Relaxed structures: As10Te3

Hydrostatic pressure was applied to As10Te3. The atoms and the lattice relaxed at each pressure.

As10Te3 (R-3m), at 1.5 GPa, relaxed in r2SCAN+D3(BJ) (VASP):
{"group": "R-3m", "cell": {"a": 3.848, "c": 69.61}, "sites": [["As", "6c", 0, 0, 0.0865], ["As", "6c", 0, 0, 0.1518], ["As", "6c", 0, 0, 0.2289], ["As", "6c", 0, 0, 0.306], ["As", "6c", 0, 0, 0.4674], ["Te", "3a", 0, 0, 0], ["Te", "6c", 0, 0, 0.3844]]}

As10Te3 (R-3m), at 1.5 GPa, relaxed in rev-vdW-DF2 (VASP):
{"group": "R-3m", "cell": {"a": 3.898, "c": 69.168}, "sites": [["As", "6c", 0, 0, 0.0859], ["As", "6c", 0, 0, 0.1519], ["As", "6c", 0, 0, 0.229], ["As", "6c", 0, 0, 0.3056], ["As", "6c", 0, 0, 0.467], ["Te", "3a", 0, 0, 0], ["Te", "6c", 0, 0, 0.3852]]}

As10Te3 (R-3m), at 3 GPa, relaxed in r2SCAN+D3(BJ) (VASP):
{"group": "R-3m", "cell": {"a": 3.833, "c": 68.206}, "sites": [["As", "6c", 0, 0, 0.0863], ["As", "6c", 0, 0, 0.152], ["As", "6c", 0, 0, 0.2287], ["As", "6c", 0, 0, 0.3056], ["As", "6c", 0, 0, 0.4672], ["Te", "3a", 0, 0, 0], ["Te", "6c", 0, 0, 0.3853]]}

As10Te3 (R-3m), at 3 GPa, relaxed in rev-vdW-DF2 (VASP):
{"group": "R-3m", "cell": {"a": 3.877, "c": 68.168}, "sites": [["As", "6c", 0, 0, 0.0859], ["As", "6c", 0, 0, 0.1521], ["As", "6c", 0, 0, 0.2287], ["As", "6c", 0, 0, 0.3054], ["As", "6c", 0, 0, 0.4669], ["Te", "3a", 0, 0, 0], ["Te", "6c", 0, 0, 0.3858]]}

As10Te3 (R-3m), at 6 GPa, relaxed in r2SCAN+D3(BJ) (VASP):
{"group": "R-3m", "cell": {"a": 3.802, "c": 66.348}, "sites": [["As", "6c", 0, 0, 0.0862], ["As", "6c", 0, 0, 0.1524], ["As", "6c", 0, 0, 0.2282], ["As", "6c", 0, 0, 0.3051], ["As", "6c", 0, 0, 0.4669], ["Te", "3a", 0, 0, 0], ["Te", "6c", 0, 0, 0.3865]]}

As10Te3 (R-3m), at 6 GPa, relaxed in rev-vdW-DF2 (VASP):
{"group": "R-3m", "cell": {"a": 3.838, "c": 66.685}, "sites": [["As", "6c", 0, 0, 0.086], ["As", "6c", 0, 0, 0.1525], ["As", "6c", 0, 0, 0.2282], ["As", "6c", 0, 0, 0.305], ["As", "6c", 0, 0, 0.4667], ["Te", "3a", 0, 0, 0], ["Te", "6c", 0, 0, 0.3867]]}
